Relaxed surfaces of InTlY4Se2 (P-6m2)

Miller indices refer to the conventional cell with roughly a = 4.0 Å, c = 15.9 Å. A slab's termination, or an adsorbate's site, needn't be the most stable one. Unless it was free, the lattice is the bulk crystal's, which may come from another functional.

A (10-10) slab (3 In, 6 Se, 3 Tl and 12 Y atoms), relaxed in RPBE with the first 14 atoms held:
24
Lattice="3.9864 0 0 0 16.2022 0 0 0 26.8077" pbc="T T F"
In 0 0 11.102
Y 0 5.775 11.102
Y 0 10.427 11.102
Y 1.993 2.32 12.253
Tl 1.993 8.101 12.253
Y 1.993 13.882 12.253
Se 0 4.054 13.404
Se 0 12.148 13.404
In 1.993 0 14.555
Y 1.993 5.775 14.555
Y 1.993 10.427 14.555
Y 0 2.32 15.705
Tl 0 8.101 15.705
Y 0 13.882 15.705
In 1.993 0 8.516
Y 0 2.377 9.014
Y 0 13.825 9.014
Se 1.993 4.272 9.735
Se 1.993 11.93 9.735
Se 1.993 3.866 17.063
Se 1.993 12.336 17.063
Y 0 5.744 17.827
Y 0 10.458 17.827
Tl 1.993 8.101 18.586

A (10-10) slab with N added as an adsorbate (6 In, 1 N, 12 Se, 6 Tl and 24 Y atoms), relaxed in RPBE with the first 38 atoms held:
49
Lattice="7.9728 0 0 0 16.2022 0 0 0 26.8077" pbc="T T F"
Tl 1.993 8.101 6.972
Tl 5.98 8.101 6.972
Y 0 5.744 7.731
Y 3.986 5.744 7.731
Y 0 10.458 7.731
Y 3.986 10.458 7.731
Se 1.993 3.866 8.495
Se 5.98 3.866 8.495
Se 1.993 12.336 8.495
Se 5.98 12.336 8.495
Y 0 2.32 9.852
Y 3.986 2.32 9.852
Tl 0 8.101 9.852
Tl 3.986 8.101 9.852
Y 0 13.882 9.852
Y 3.986 13.882 9.852
In 1.993 0 11.003
In 5.98 0 11.003
Y 1.993 5.775 11.003
Y 5.98 5.775 11.003
Y 1.993 10.427 11.003
Y 5.98 10.427 11.003
Se 0 4.054 12.154
Se 3.986 4.054 12.154
Se 0 12.148 12.154
Se 3.986 12.148 12.154
Y 1.993 2.32 13.305
Y 5.98 2.32 13.305
Tl 1.993 8.101 13.305
Tl 5.98 8.101 13.305
Y 1.993 13.882 13.305
Y 5.98 13.882 13.305
In 0 0 14.455
In 3.986 0 14.455
Y 0 5.775 14.455
Y 3.986 5.775 14.455
Y 0 10.427 14.455
Y 3.986 10.427 14.455
Se 1.993 4.245 15.665
Se 5.98 4.22 15.848
Se 1.993 11.941 15.792
Se 5.98 11.888 15.829
Y 4.01 13.774 16.502
Y 7.949 13.774 16.502
Y 0.186 2.304 16.819
Y 3.8 2.304 16.82
In 5.979 16.135 17.144
In 1.994 15.878 17.627
N 1.993 1.809 17.818

A (10-10) slab with N added as an adsorbate (6 In, 1 N, 12 Se, 6 Tl and 24 Y atoms), relaxed in RPBE with the first 38 atoms held:
49
Lattice="7.9728 0 0 0 16.2022 0 0 0 26.8077" pbc="T T F"
In 1.993 0 7.266
In 5.98 0 7.266
Y 0 2.377 7.764
Y 3.986 2.377 7.764
Y 0 13.825 7.764
Y 3.986 13.825 7.764
Se 1.993 4.272 8.485
Se 5.98 4.272 8.485
Se 1.993 11.93 8.485
Se 5.98 11.93 8.485
In 0 0 9.852
In 3.986 0 9.852
Y 0 5.775 9.852
Y 3.986 5.775 9.852
Y 0 10.427 9.852
Y 3.986 10.427 9.852
Y 1.993 2.32 11.003
Y 5.98 2.32 11.003
Tl 1.993 8.101 11.003
Tl 5.98 8.101 11.003
Y 1.993 13.882 11.003
Y 5.98 13.882 11.003
Se 0 4.054 12.154
Se 3.986 4.054 12.154
Se 0 12.148 12.154
Se 3.986 12.148 12.154
In 1.993 0 13.305
In 5.98 0 13.305
Y 1.993 5.775 13.305
Y 5.98 5.775 13.305
Y 1.993 10.427 13.305
Y 5.98 10.427 13.305
Y 0 2.32 14.455
Y 3.986 2.32 14.455
Tl 0 8.101 14.455
Tl 3.986 8.101 14.455
Y 0 13.882 14.455
Y 3.986 13.882 14.455
Se 1.992 12.315 15.653
Se 5.982 3.81 15.807
Se 1.992 3.855 15.807
Se 5.981 12.275 15.829
Y 4.025 5.684 16.506
Y 7.935 5.694 16.51
Y 0.195 10.379 16.878
Y 3.794 10.39 16.877
Tl 5.971 8.011 17.416
Tl 2.014 7.705 17.825
N 1.995 9.962 17.892

A (10-10) slab (6 In, 12 Se, 6 Tl and 24 Y atoms), relaxed in RPBE with the first 38 atoms held:
48
Lattice="7.9728 0 0 0 16.2022 0 0 0 26.8077" pbc="T T F"
Tl 1.993 8.101 6.972
Tl 5.98 8.101 6.972
Y 0 5.744 7.731
Y 3.986 5.744 7.731
Y 0 10.458 7.731
Y 3.986 10.458 7.731
Se 1.993 3.866 8.495
Se 5.98 3.866 8.495
Se 1.993 12.336 8.495
Se 5.98 12.336 8.495
Y 0 2.32 9.852
Y 3.986 2.32 9.852
Tl 0 8.101 9.852
Tl 3.986 8.101 9.852
Y 0 13.882 9.852
Y 3.986 13.882 9.852
In 1.993 0 11.003
In 5.98 0 11.003
Y 1.993 5.775 11.003
Y 5.98 5.775 11.003
Y 1.993 10.427 11.003
Y 5.98 10.427 11.003
Se 0 4.054 12.154
Se 3.986 4.054 12.154
Se 0 12.148 12.154
Se 3.986 12.148 12.154
Y 1.993 2.32 13.305
Y 5.98 2.32 13.305
Tl 1.993 8.101 13.305
Tl 5.98 8.101 13.305
Y 1.993 13.882 13.305
Y 5.98 13.882 13.305
In 0 0 14.455
In 3.986 0 14.455
Y 0 5.775 14.455
Y 3.986 5.775 14.455
Y 0 10.427 14.455
Y 3.986 10.427 14.455
Se 1.993 4.269 15.826
Se 5.98 4.264 15.819
Se 1.993 11.93 15.821
Se 5.98 11.927 15.825
Y 0.003 2.374 16.547
Y 3.983 2.374 16.547
Y 0 13.822 16.545
Y 3.986 13.822 16.545
In 1.994 16.197 17.072
In 5.979 16.199 17.055
